Relaxed point defects in PbSn2O6 (P42/mnm)

Each is one defect in a periodic cell, named by the atoms that it adds and removes. Nearby atoms may have rearranged, and its site needn't be the most stable one. Unless it was free, the lattice is the bulk crystal's, which may come from another functional.

One O vacancy (O47Pb8Sn16, charge +2), loosely relaxed in r2SCAN:
71
Lattice="9.6687 0 0 0 9.6687 0 0 0 9.7923" pbc="T T T"
Pb 0.026 0.025 0.011
O 1.547 1.549 0.015
O 6.37 1.485 0.02
O 8.142 3.306 0.011
O 1.488 6.367 0.02
O 3.303 8.145 0.01
O 8.175 8.176 0.035
Sn 2.552 2.55 1.493
Sn 7.247 2.421 1.645
Sn 2.422 7.248 1.644
Sn 7.215 7.216 1.61
O 3.779 0.946 1.736
O 0.946 3.777 1.737
O 5.713 3.821 1.693
O 3.824 5.715 1.693
O 8.713 5.777 1.689
O 5.776 8.711 1.689
O 8.824 1.03 1.768
O 1.028 8.821 1.769
O 6.308 1.428 3.199
O 3.309 3.306 3.207
O 8.159 3.414 3.203
O 1.432 6.305 3.199
O 6.271 6.267 3.184
O 8.119 8.118 3.205
O 3.416 8.157 3.202
Sn 4.828 4.828 3.259
Sn 9.654 4.833 3.258
Sn 9.504 9.504 3.273
Sn 4.833 9.654 3.259
O 8.853 0.96 4.844
O 0.962 8.857 4.843
O 3.864 0.883 4.871
Pb 7.245 2.426 4.897
O 0.882 3.865 4.872
O 5.679 3.904 4.896
O 3.903 5.679 4.896
O 8.777 5.722 4.898
Pb 2.426 7.247 4.897
Pb 7.185 7.186 4.915
O 5.721 8.777 4.898
Pb 2.522 2.522 5.004
Sn 0.015 0.016 6.521
Sn 9.655 4.831 6.537
O 8.224 8.226 6.536
Sn 4.83 9.655 6.536
O 1.477 1.48 6.563
O 6.293 1.451 6.579
O 8.204 3.367 6.59
Sn 4.857 4.858 6.552
O 1.447 6.296 6.578
O 6.302 6.304 6.622
O 3.365 8.206 6.59
O 3.404 3.407 6.659
O 3.873 0.953 8.095
O 8.736 0.969 8.094
Sn 2.402 2.402 8.146
O 0.954 3.874 8.095
O 5.815 3.886 8.097
O 3.886 5.816 8.097
O 8.719 5.812 8.092
Sn 7.306 7.307 8.149
O 0.969 8.736 8.094
O 5.811 8.719 8.091
Sn 7.246 2.405 8.16
Sn 2.405 7.246 8.159
O 3.369 3.368 9.687
Pb 9.654 4.826 9.786
Pb 4.883 4.883 9.77
O 6.378 6.378 9.76
Pb 4.826 9.653 9.786

One Pb vacancy (O48Pb7Sn16, charge -4), loosely relaxed in r2SCAN:
71
Lattice="9.6687 0 0 0 9.6687 0 0 0 9.7923" pbc="T T T"
Sn 2.361 2.363 1.591
Sn 7.279 2.391 1.637
Sn 2.391 7.28 1.64
Sn 7.308 7.311 1.591
O 3.869 0.937 1.707
O 0.933 3.87 1.707
O 5.8 3.87 1.711
O 3.87 5.803 1.713
O 8.736 5.804 1.706
O 5.8 8.737 1.707
O 8.655 1.022 1.804
O 1.018 8.65 1.808
Sn 0 0.002 3.155
O 1.479 1.477 3.223
O 6.204 1.527 3.227
O 3.365 3.367 3.176
O 8.142 3.471 3.227
O 1.529 6.2 3.229
O 6.305 6.305 3.174
O 3.469 8.144 3.228
O 8.193 8.196 3.222
Sn 4.835 0.003 3.263
Sn 4.835 4.836 3.251
Sn 9.668 4.837 3.262
O 3.891 0.856 4.893
O 8.789 0.885 4.894
Pb 2.426 2.429 4.896
Pb 7.286 2.385 4.893
O 0.85 3.893 4.895
O 5.733 3.94 4.894
O 3.938 5.736 4.894
O 8.816 5.781 4.894
Pb 7.241 7.246 4.893
Pb 2.383 7.289 4.896
O 0.881 8.79 4.894
O 5.776 8.819 4.895
Sn 4.833 0.004 6.526
Sn 4.833 4.837 6.537
Sn 9.668 4.838 6.527
Sn -0.001 0.003 6.632
O 1.476 1.479 6.568
O 6.198 1.531 6.56
O 3.364 3.369 6.613
O 8.14 3.473 6.561
O 1.525 6.204 6.561
O 6.304 6.307 6.613
O 3.466 8.147 6.562
O 8.191 8.196 6.565
O 8.649 1.02 7.981
O 1.016 8.654 7.984
O 3.868 0.937 8.082
Sn 7.277 2.392 8.149
O 0.934 3.871 8.082
O 5.799 3.872 8.075
O 3.868 5.804 8.076
O 8.736 5.805 8.082
O 5.8 8.738 8.082
Sn 2.361 2.364 8.198
Sn 2.388 7.282 8.151
Sn 7.308 7.312 8.197
Pb 4.835 0.004 9.791
O 1.529 1.531 9.791
O 6.275 1.587 9.79
O 3.341 3.345 9.791
O 8.084 3.397 9.789
Pb 0 4.837 9.79
Pb 4.833 4.835 9.79
O 1.585 6.276 9.791
O 6.326 6.329 9.79
O 3.394 8.088 9.791
O 8.138 8.144 9.79

One Pb vacancy (O48Pb7Sn16, charge -3, atomic moments summing to 0.8 μB), loosely relaxed in r2SCAN:
71
Lattice="9.6687 0 0 0 9.6687 0 0 0 9.7923" pbc="T T T"
Sn 2.369 2.372 1.599
Sn 7.271 2.401 1.634
Sn 2.4 7.272 1.635
Sn 7.298 7.301 1.597
O 3.867 0.939 1.702
O 0.935 3.869 1.703
O 5.797 3.873 1.707
O 3.872 5.8 1.709
O 8.734 5.806 1.702
O 5.802 8.736 1.703
O 8.664 1.009 1.778
O 1.007 8.663 1.78
Sn 0.001 0.002 3.175
O 1.47 1.472 3.214
O 6.221 1.515 3.218
O 3.365 3.367 3.179
O 8.155 3.452 3.218
O 1.515 6.221 3.22
O 6.306 6.305 3.179
O 3.449 8.158 3.22
O 8.198 8.203 3.213
Sn 4.834 0.003 3.262
Sn -0.001 4.837 3.261
Sn 4.836 4.836 3.252
O 3.896 0.861 4.894
O 8.784 0.888 4.894
Pb 2.424 2.427 4.895
Pb 7.28 2.391 4.894
O 0.856 3.898 4.895
O 5.732 3.939 4.895
O 3.937 5.735 4.893
O 8.811 5.776 4.894
Pb 7.242 7.247 4.894
Pb 2.389 7.284 4.896
O 0.884 8.786 4.895
O 5.772 8.814 4.895
Sn 4.834 0.003 6.528
Sn 0 4.838 6.528
Sn 4.834 4.838 6.536
Sn 9.667 0.003 6.614
O 1.47 1.471 6.575
O 6.219 1.516 6.569
O 3.363 3.369 6.61
O 8.155 3.453 6.569
O 1.513 6.223 6.571
O 6.304 6.307 6.609
O 3.448 8.159 6.571
O 8.199 8.201 6.574
O 8.66 1.011 8.006
O 1.005 8.665 8.009
O 3.867 0.939 8.086
O 0.936 3.869 8.086
O 5.797 3.874 8.079
O 3.871 5.8 8.08
O 8.734 5.806 8.086
O 5.803 8.736 8.086
Sn 2.369 2.372 8.191
Sn 7.269 2.401 8.153
Sn 2.398 7.274 8.155
Sn 7.299 7.301 8.19
Pb 4.834 0.001 9.79
O 1.515 1.518 9.791
O 6.284 1.579 9.79
O 3.334 3.338 9.791
O 8.092 3.387 9.79
Pb -0.001 4.837 9.79
Pb 4.835 4.838 9.79
O 1.577 6.286 9.79
O 6.334 6.337 9.79
O 3.384 8.095 9.79
O 8.153 8.157 9.79

One Sn vacancy (O48Pb8Sn15, charge -4), loosely relaxed in r2SCAN:
71
Lattice="9.6687 0 0 0 9.6687 0 0 0 9.7923" pbc="T T T"
O 3.322 3.324 0.003
O 6.349 6.345 0.002
Pb 0.001 0.001 0.168
O 8.64 1.045 1.604
Sn 7.253 2.418 1.617
Sn 2.415 7.256 1.619
O 1.03 8.63 1.604
O 3.89 0.952 1.68
Sn 2.402 2.402 1.658
O 0.949 3.886 1.681
O 5.79 3.879 1.675
O 3.882 5.795 1.677
O 8.722 5.785 1.68
Sn 7.267 7.268 1.657
O 5.78 8.717 1.68
O 1.502 1.488 3.174
O 6.223 1.513 3.187
O 3.402 3.407 3.197
O 8.155 3.451 3.189
O 1.517 6.219 3.189
O 6.27 6.265 3.198
O 3.447 8.158 3.19
O 8.175 8.179 3.169
Sn 4.835 0.001 3.259
Sn 0.001 4.836 3.259
Sn 4.835 4.836 3.264
Pb 2.327 2.326 4.847
Pb 7.348 7.348 4.846
O 3.935 0.878 4.905
Pb 7.32 2.349 4.881
O 0.874 3.93 4.905
O 5.757 3.91 4.895
O 8.797 5.741 4.905
O 3.912 5.76 4.896
Pb 2.351 7.319 4.885
O 5.737 8.794 4.905
O 8.745 0.924 5.037
O 0.921 8.739 5.036
Sn 0.003 0.001 6.546
Sn 4.835 0.001 6.531
O 3.358 3.363 6.545
Sn 0.001 4.835 6.532
Sn 4.836 4.836 6.495
O 6.312 6.311 6.544
O 1.472 1.47 6.639
O 6.237 1.492 6.619
O 8.176 3.436 6.618
O 1.494 6.234 6.621
O 3.432 8.18 6.62
O 8.198 8.203 6.64
O 3.864 0.947 8.094
Sn 7.264 2.407 8.144
O 0.943 3.86 8.095
O 5.782 3.887 8.068
O 3.889 5.785 8.068
O 8.726 5.81 8.094
Sn 2.407 7.264 8.148
O 5.807 8.725 8.095
O 8.716 0.959 8.153
Sn 2.431 2.431 8.151
Sn 7.239 7.24 8.151
O 0.956 8.713 8.153
Pb 4.834 0.001 9.788
O 1.551 1.546 9.779
O 6.261 1.592 9.752
O 8.074 3.415 9.751
Pb 0.001 4.836 9.789
Pb 4.833 4.836 9.78
O 1.595 6.257 9.753
O 3.409 8.08 9.754
O 8.119 8.126 9.778

One Sn vacancy (O48Pb8Sn15, charge -3, atomic moments summing to 0.8 μB), loosely relaxed in r2SCAN:
71
Lattice="9.6687 0 0 0 9.6687 0 0 0 9.7923" pbc="T T T"
Pb 0 0.001 0.142
O 8.65 1.03 1.638
Sn 2.411 2.412 1.645
Sn 7.243 2.427 1.626
Sn 2.423 7.247 1.629
Sn 7.257 7.258 1.643
O 1.019 8.646 1.639
O 3.881 0.95 1.684
O 0.947 3.877 1.685
O 5.786 3.883 1.679
O 3.884 5.791 1.681
O 8.724 5.793 1.684
O 5.79 8.721 1.685
O 1.475 1.47 3.158
O 6.228 1.508 3.187
O 3.393 3.397 3.198
O 8.16 3.446 3.188
O 1.512 6.224 3.188
O 6.279 6.274 3.199
O 3.443 8.163 3.188
O 8.198 8.198 3.155
Sn 4.835 0.001 3.259
Sn 0.001 4.835 3.258
Sn 4.835 4.836 3.266
O 3.925 0.874 4.9
Pb 2.337 2.337 4.851
Pb 7.313 2.358 4.882
O 0.87 3.922 4.9
O 5.755 3.913 4.893
O 8.8 5.749 4.9
O 3.916 5.758 4.894
Pb 2.36 7.311 4.884
Pb 7.335 7.336 4.851
O 5.747 8.799 4.9
O 8.753 0.918 5.012
O 0.917 8.746 5.01
Sn 4.836 0.002 6.531
O 3.358 3.363 6.548
Sn 0.001 4.836 6.531
Sn 4.836 4.835 6.498
O 6.311 6.31 6.547
Sn 0.003 9.667 6.542
O 1.469 1.467 6.629
O 6.245 1.489 6.616
O 8.18 3.428 6.615
O 1.49 6.243 6.617
O 3.425 8.184 6.617
O 8.2 8.205 6.629
O 3.864 0.947 8.095
O 8.717 0.958 8.149
Sn 2.428 2.428 8.149
Sn 7.262 2.408 8.149
O 0.944 3.862 8.096
O 5.783 3.885 8.074
O 3.888 5.786 8.073
O 8.726 5.809 8.095
Sn 7.242 7.242 8.148
O 0.956 8.713 8.15
O 5.805 8.724 8.096
Sn 2.409 7.262 8.15
Pb 4.835 0.001 9.789
O 1.543 1.539 9.782
O 6.282 1.577 9.765
O 3.321 3.323 9.789
O 8.091 3.393 9.765
Pb 0.001 4.836 9.789
Pb 4.834 4.837 9.781
O 1.581 6.277 9.767
O 6.35 6.347 9.787
O 3.389 8.094 9.767
O 8.128 8.132 9.781

One interstitial O atom (O49Pb8Sn16, charge -2), loosely relaxed in r2SCAN:
73
Lattice="9.6687 0 0 0 9.6687 0 0 0 9.7923" pbc="T T T"
Pb 0.183 0.166 0
Pb 0.08 4.608 0.009
O 1.483 6.311 0
O 6.381 6.355 -0.001
O 3.43 7.937 0.002
O 0.768 2.381 0.063
Sn 2.378 2.367 1.56
Sn 7.218 2.364 1.624
Sn 2.39 7.189 1.63
Sn 7.308 7.287 1.602
O 8.67 0.893 1.709
O 5.779 3.845 1.713
O 3.869 5.75 1.713
O 8.744 5.781 1.672
O 0.955 8.683 1.703
O 5.811 8.728 1.664
O 4.063 1.117 1.818
O 1.19 4.1 1.833
O 8.261 3.372 3.142
O 3.411 8.214 3.148
O 1.45 1.447 3.161
O 3.387 3.337 3.22
O 6.301 6.277 3.161
O 8.221 8.174 3.239
O 6.387 1.439 3.267
Sn 4.827 4.801 3.259
Sn 0.024 4.883 3.264
O 1.448 6.387 3.277
Sn 9.668 9.641 3.255
Sn 4.902 9.662 3.254
O 3.937 0.834 4.894
O 8.823 0.907 4.894
Pb 2.43 2.397 4.893
Pb 7.364 2.479 4.892
O 0.875 3.915 4.898
O 5.782 3.955 4.896
O 8.735 5.69 4.901
O 3.974 5.753 4.895
Pb 7.21 7.18 4.896
Pb 2.506 7.339 4.898
O 5.728 8.711 4.89
O 0.943 8.808 4.897
O 6.404 1.429 6.514
Sn 4.825 4.805 6.533
Sn 0.027 4.874 6.537
O 1.458 6.369 6.525
Sn 9.666 9.644 6.535
Sn 4.913 9.658 6.527
O 1.464 1.436 6.628
O 3.37 3.354 6.568
O 8.25 3.379 6.641
O 6.301 6.278 6.631
O 3.406 8.222 6.647
O 8.212 8.184 6.553
O 4.109 1.143 7.954
O 1.155 4.041 7.978
O 8.699 0.925 8.085
O 5.775 3.846 8.075
O 3.865 5.752 8.08
O 8.753 5.78 8.125
O 0.93 8.663 8.085
O 5.813 8.72 8.123
Sn 2.396 2.357 8.226
Sn 7.213 2.367 8.158
Sn 2.388 7.196 8.167
Sn 7.313 7.282 8.189
O 2.396 0.772 9.74
Pb 4.633 0.061 9.782
O 6.331 1.463 9.789
O 3.35 3.308 9.791
O 7.945 3.416 9.788
Pb 4.865 4.837 9.79
O 8.235 8.2 9.791

One interstitial O atom (O49Pb8Sn16, charge -1, atomic moments summing to 0.9 μB), loosely relaxed in r2SCAN:
73
Lattice="9.6687 0 0 0 9.6687 0 0 0 9.7923" pbc="T T T"
Pb 0.085 0.061 0
O 8.082 3.374 0.002
Pb 0.068 4.75 0.012
Pb 4.85 4.825 0
O 6.371 6.349 -0.001
O 1.523 6.354 0.001
O 8.196 8.167 -0.001
O 0.804 2.23 0.106
Sn 2.389 2.38 1.594
Sn 7.256 2.39 1.635
Sn 2.42 7.23 1.636
Sn 7.286 7.268 1.618
O 8.657 0.876 1.717
O 5.794 3.853 1.7
O 3.877 5.767 1.702
O 8.738 5.798 1.685
O 0.95 8.681 1.707
O 5.821 8.727 1.681
O 4.014 1.061 1.755
O 1.128 4.061 1.782
O 1.455 1.446 3.17
O 6.36 1.464 3.245
O 3.386 3.34 3.206
O 8.266 3.379 3.161
O 6.298 6.275 3.173
O 3.415 8.227 3.165
O 8.218 8.17 3.233
Sn 4.892 0.013 3.256
Sn 4.832 4.805 3.255
Sn 0.031 4.884 3.266
O 1.472 6.365 3.253
Sn 9.665 9.639 3.261
O 3.947 0.866 4.894
O 8.813 0.905 4.895
Pb 2.428 2.399 4.894
Pb 7.342 2.468 4.891
O 0.898 3.926 4.897
O 5.771 3.947 4.896
O 3.968 5.74 4.894
O 8.755 5.702 4.903
Pb 7.221 7.194 4.894
Pb 2.496 7.317 4.897
O 5.733 8.732 4.886
O 0.937 8.792 4.896
Sn 4.91 0.004 6.521
O 6.386 1.452 6.539
Sn 4.83 4.807 6.535
Sn 0.04 4.868 6.534
O 1.486 6.341 6.546
Sn 9.665 9.64 6.529
O 1.466 1.435 6.62
O 3.372 3.355 6.583
O 8.257 3.385 6.626
O 6.299 6.275 6.618
O 3.409 8.235 6.63
O 8.203 8.185 6.558
O 4.081 1.091 8.01
O 1.093 3.993 8.035
O 8.7 0.92 8.082
O 5.794 3.855 8.089
O 3.875 5.767 8.091
O 8.752 5.791 8.112
O 0.907 8.639 8.075
O 5.827 8.716 8.105
Sn 2.408 2.364 8.193
Sn 7.255 2.395 8.156
Sn 2.416 7.232 8.159
Sn 7.294 7.26 8.173
O 2.251 0.795 9.687
Pb 4.781 0.037 9.783
O 6.376 1.501 9.791
O 3.317 3.293 9.791
O 3.396 8.06 9.79

One interstitial Pb atom (O48Pb9Sn16, charge +4), loosely relaxed in r2SCAN:
73
Lattice="9.6687 0 0 0 9.6687 0 0 0 9.7923" pbc="T T T"
Pb 4.154 0.285 0.004
O 1.781 1.414 0.001
O 8.104 3.368 0.001
Pb 4.771 4.813 0
O 6.3 6.336 0
O 3.071 8.21 0
Pb 0.464 9.48 0
O 8.59 0.881 1.467
O 5.787 8.804 1.488
Sn 2.346 2.544 1.694
Sn 7.243 2.647 1.698
O 0.901 3.935 1.656
O 5.767 4.004 1.741
O 8.619 5.697 1.742
O 3.809 5.763 1.668
Sn 7.15 7.062 1.702
Sn 2.385 7.185 1.686
O 0.961 8.692 1.827
O 3.806 1.067 1.857
O 6.329 1.462 3.118
O 8.092 8.232 3.119
O 1.282 1.522 3.152
O 1.423 6.323 3.239
O 3.443 8.196 3.157
Sn 4.871 0.007 3.266
Sn 9.539 0.026 3.262
O 8.266 3.337 3.262
O 3.29 3.4 3.253
Sn 0.011 4.841 3.299
Sn 4.717 4.863 3.3
O 6.134 6.364 3.266
O 3.928 0.894 4.897
O 8.616 0.851 4.896
Pb 2.332 2.331 4.897
Pb 7.154 2.417 4.896
O 0.905 3.941 4.894
O 5.674 3.95 4.895
O 8.723 5.747 4.896
O 3.829 5.768 4.895
Pb 7.254 7.281 4.895
Pb 2.398 7.365 4.896
O 0.819 8.818 4.894
O 5.801 8.854 4.897
Sn 4.87 0.006 6.528
Sn 9.541 0.024 6.528
O 8.264 3.34 6.526
O 3.293 3.397 6.541
Sn 0.014 4.839 6.492
Sn 4.715 4.864 6.49
O 6.131 6.365 6.521
O 1.28 1.524 6.638
O 1.421 6.323 6.552
O 3.442 8.195 6.631
O 6.324 1.467 6.676
O 8.093 8.23 6.673
O 3.797 1.054 7.94
O 5.77 4.012 8.05
O 8.62 5.693 8.047
O 0.96 8.692 7.965
Sn 2.346 2.541 8.098
Sn 7.245 2.654 8.093
O 0.899 3.93 8.136
O 3.806 5.761 8.123
Sn 7.151 7.054 8.085
Sn 2.386 7.186 8.104
O 8.594 0.886 8.319
O 5.792 8.798 8.296
Pb 7.147 0.011 9.782
O 6.082 1.773 9.79
O 3.317 3.273 9.791
Pb 9.616 4.915 9.791
O 1.396 6.457 9.791
O 8.29 7.953 9.791

One interstitial Pb atom (O48Pb9Sn16, charge +2), loosely relaxed in r2SCAN:
73
Lattice="9.6687 0 0 0 9.6687 0 0 0 9.7923" pbc="T T T"
Pb 2.553 0.024 0.009
Pb 9.206 0.2 0
O 1.351 1.742 0
O 8.229 3.255 0
O 3.316 3.377 0.002
Pb 0.018 4.769 -0.001
Pb 4.846 4.885 -0.001
O 6.317 6.404 0
O 3.534 7.868 0.002
O 1.061 8.804 1.491
O 3.807 0.941 1.558
Sn 7.241 2.51 1.686
Sn 2.472 2.631 1.71
O 5.815 3.929 1.675
O 8.725 5.768 1.664
Sn 2.379 7.049 1.693
Sn 7.277 7.148 1.702
O 8.646 1 1.842
O 1.008 3.998 1.76
O 3.847 5.681 1.76
O 5.836 8.608 1.894
O 1.492 1.487 3.133
O 3.308 8.226 3.121
O 6.179 1.508 3.163
O 8.199 3.388 3.241
O 8.353 8.162 3.159
Sn 0.079 -0.001 3.263
Sn 4.761 0.021 3.26
O 3.47 3.349 3.282
Sn 4.904 4.821 3.305
Sn 9.615 4.861 3.302
O 6.34 6.27 3.261
O 1.362 6.356 3.266
O 3.826 0.841 4.894
O 8.789 0.856 4.9
Pb 7.233 2.325 4.897
Pb 2.36 2.405 4.898
O 5.787 3.908 4.895
O 0.897 3.952 4.894
O 3.965 5.752 4.899
O 8.726 5.764 4.896
Pb 2.479 7.283 4.896
Pb 7.286 7.368 4.897
O 5.703 8.811 4.893
O 1.018 8.853 4.896
Sn 4.759 0.024 6.526
O 3.482 3.335 6.515
O 8.21 3.38 6.549
Sn 4.903 4.821 6.489
Sn 9.617 4.861 6.49
O 1.371 6.35 6.526
O 6.355 6.254 6.531
Sn 0.08 9.667 6.534
O 6.186 1.502 6.628
O 8.367 8.151 6.635
O 1.508 1.473 6.663
O 3.315 8.223 6.666
O 5.839 8.601 7.878
O 8.646 0.998 7.956
O 1.009 3.991 8.028
O 3.847 5.682 8.036
Sn 7.243 2.51 8.103
Sn 2.475 2.627 8.087
O 5.817 3.929 8.114
O 8.729 5.765 8.132
Sn 2.382 7.056 8.098
Sn 7.279 7.144 8.089
O 3.822 0.932 8.249
O 1.072 8.806 8.299
O 6.531 1.533 9.791
O 1.504 6.312 9.791
O 7.837 8.279 9.791
Pb 5.525 9.385 9.78

One interstitial Pb atom (O48Pb9Sn16, charge +3, atomic moments summing to 0.9 μB), loosely relaxed in r2SCAN:
73
Lattice="9.6687 0 0 0 9.6687 0 0 0 9.7923" pbc="T T T"
Pb 4.161 0.281 0.005
O 1.778 1.426 0
O 3.315 3.284 -0.001
O 8.111 3.375 0.001
Pb 4.778 4.807 0
O 3.053 8.207 -0.001
O 8.579 0.893 1.485
O 5.798 8.791 1.504
Sn 2.349 2.542 1.695
Sn 7.243 2.641 1.696
O 0.903 3.933 1.66
O 3.809 5.767 1.672
Sn 7.151 7.067 1.7
Sn 2.382 7.184 1.687
O 5.776 4.01 1.75
O 8.616 5.698 1.754
O 0.962 8.683 1.84
O 3.794 1.069 1.876
O 6.313 1.47 3.123
O 8.098 8.228 3.123
O 1.274 1.53 3.155
O 1.423 6.315 3.243
O 3.443 8.191 3.16
Sn 4.868 0.005 3.264
Sn 9.538 0.03 3.257
O 8.261 3.341 3.264
O 3.287 3.412 3.254
Sn 0.01 4.837 3.3
Sn 4.717 4.868 3.302
O 6.134 6.365 3.268
O 8.611 0.846 4.895
O 3.921 0.886 4.898
Pb 2.333 2.33 4.896
Pb 7.149 2.413 4.895
O 0.902 3.936 4.894
O 5.672 3.953 4.894
O 8.726 5.745 4.897
O 3.831 5.776 4.896
Pb 7.257 7.286 4.896
Pb 2.395 7.37 4.896
O 0.823 8.829 4.892
O 5.799 8.856 4.897
Sn 4.867 0.006 6.532
Sn 9.541 0.028 6.53
O 8.264 3.337 6.525
O 3.294 3.405 6.537
Sn 0.012 4.836 6.491
Sn 4.717 4.868 6.489
O 1.427 6.311 6.549
O 6.137 6.362 6.52
O 1.279 1.526 6.635
O 3.447 8.188 6.631
O 6.317 1.47 6.672
O 8.105 8.224 6.667
O 3.793 1.063 7.925
O 0.964 8.682 7.946
O 5.778 4.013 8.039
O 8.616 5.693 8.038
Sn 2.35 2.539 8.096
Sn 7.246 2.646 8.097
O 0.904 3.929 8.13
O 3.809 5.765 8.121
Sn 7.153 7.063 8.089
Sn 2.383 7.184 8.103
O 8.587 0.895 8.306
O 5.807 8.788 8.28
Pb 7.148 0.013 9.787
O 6.089 1.79 9.791
Pb 9.612 4.917 9.791
O 6.298 6.328 9.791
O 1.398 6.444 9.791
O 8.289 7.942 9.791
Pb 0.471 9.474 9.789

One interstitial Sn atom (O48Pb8Sn17, charge +4), loosely relaxed in r2SCAN:
73
Lattice="9.6687 0 0 0 9.6687 0 0 0 9.7923" pbc="T T T"
Sn 2.454 0.007 0
O 6.557 1.475 0
O 1.382 1.684 0.001
O 8.235 3.228 0
O 3.321 3.364 0
Pb 0.014 4.781 -0.001
Pb 4.85 4.887 0
O 1.533 6.322 0.001
O 6.308 6.428 -0.001
O 3.494 7.987 0.001
O 7.881 8.268 -0.001
Pb 5.425 9.423 -0.001
O 3.757 0.824 1.443
O 1.106 8.865 1.434
Sn 7.24 2.516 1.686
Sn 2.47 2.611 1.693
O 5.823 3.942 1.665
O 0.994 3.972 1.742
O 3.866 5.708 1.74
O 8.717 5.749 1.656
Sn 2.39 7.069 1.692
Sn 7.282 7.157 1.688
O 8.68 1.014 1.827
O 5.823 8.638 1.843
O 1.537 1.468 3.138
O 6.164 1.499 3.141
O 3.309 8.214 3.139
O 8.366 8.172 3.139
O 3.508 3.314 3.245
O 8.198 3.364 3.25
O 1.351 6.361 3.242
Sn 0.095 0.01 3.263
Sn 4.752 0.005 3.262
Sn 4.913 4.835 3.297
Sn 9.611 4.847 3.297
O 6.34 6.304 3.254
O 3.839 0.844 4.896
O 8.789 0.861 4.896
Pb 7.208 2.311 4.896
Pb 2.396 2.431 4.897
O 5.793 3.923 4.896
O 0.921 3.964 4.896
O 3.938 5.721 4.896
O 8.732 5.757 4.897
Pb 2.452 7.249 4.895
Pb 7.312 7.371 4.895
O 1.008 8.838 4.896
O 5.724 8.815 4.895
Sn 0.093 0.012 6.529
Sn 4.752 0.004 6.529
O 3.506 3.317 6.548
O 8.196 3.365 6.542
Sn 4.913 4.834 6.495
Sn 9.612 4.846 6.496
O 6.338 6.306 6.537
O 1.35 6.363 6.551
O 1.534 1.47 6.654
O 6.162 1.5 6.651
O 3.304 8.217 6.653
O 8.364 8.174 6.652
O 5.82 8.634 7.948
O 8.677 1.012 7.965
Sn 7.24 2.515 8.106
Sn 2.47 2.609 8.099
O 5.821 3.94 8.127
O 0.994 3.97 8.051
O 3.867 5.709 8.052
O 8.715 5.748 8.135
Sn 2.39 7.069 8.101
Sn 7.284 7.156 8.103
O 3.758 0.824 8.349
O 1.107 8.865 8.362
Pb 9.165 0.224 9.791

O in place of one Pb atom (O49Pb7Sn16, charge +2), loosely relaxed in r2SCAN:
72
Lattice="9.6687 0 0 0 9.6687 0 0 0 9.7923" pbc="T T T"
O 8.128 3.338 0.007
Pb 4.765 4.866 0.018
O 1.564 6.288 0.001
O 6.338 6.324 0.006
O 3.332 8.117 0.001
O 8.128 8.182 0.017
Pb 4.829 9.649 0.005
Sn 7.231 2.414 1.643
Sn 2.386 7.247 1.632
Sn 7.272 7.264 1.616
O 3.835 0.947 1.684
O 8.694 1.032 1.733
Sn 2.44 2.44 1.708
O 0.933 3.815 1.692
O 5.745 3.84 1.673
O 3.846 5.765 1.724
O 8.721 5.775 1.701
O 1 8.699 1.698
O 5.777 8.712 1.708
O 1.473 1.437 3.185
O 6.276 1.456 3.219
O 3.397 3.382 3.23
O 8.181 3.38 3.217
O 1.476 6.232 3.202
O 6.318 6.286 3.181
O 3.377 8.199 3.191
O 8.194 8.209 3.199
Sn 9.667 9.642 3.162
Sn 4.881 4.821 3.272
Sn 9.657 4.815 3.267
Sn 4.823 9.664 3.268
O 0.925 8.73 4.817
O 3.957 0.912 4.915
O 8.823 0.861 4.906
Pb 2.414 2.408 4.884
Pb 7.285 2.368 4.922
O 0.873 3.899 4.9
O 5.776 3.922 4.924
O 3.984 5.748 4.883
O 8.754 5.716 4.909
Pb 2.429 7.216 4.885
Pb 7.25 7.252 4.901
O 5.725 8.761 4.903
O 3.388 3.396 6.538
Sn 9.664 4.819 6.533
Sn 4.85 4.87 6.52
Sn 0.104 9.553 6.475
Sn 4.84 9.653 6.544
O 1.458 1.435 6.578
O 1.456 6.282 6.58
O 6.323 6.31 6.623
O 3.381 8.195 6.588
O 8.194 8.267 6.614
O 6.383 1.39 6.674
O 8.234 3.303 6.655
O 0.957 8.651 8.046
O 3.84 0.955 8.098
Sn 2.443 2.458 8.06
O 0.971 3.875 8.084
O 5.697 3.886 8.117
O 3.84 5.769 8.088
O 8.712 5.775 8.092
O 5.772 8.688 8.111
Sn 7.163 2.51 8.205
Sn 2.407 7.247 8.163
Sn 7.293 7.271 8.195
O 9.051 1.071 8.351
O 0.112 0.654 9.415
O 1.191 1.489 9.629
O 6.336 1.521 9.784
O 3.201 3.202 9.791
Pb 0.004 4.841 9.791
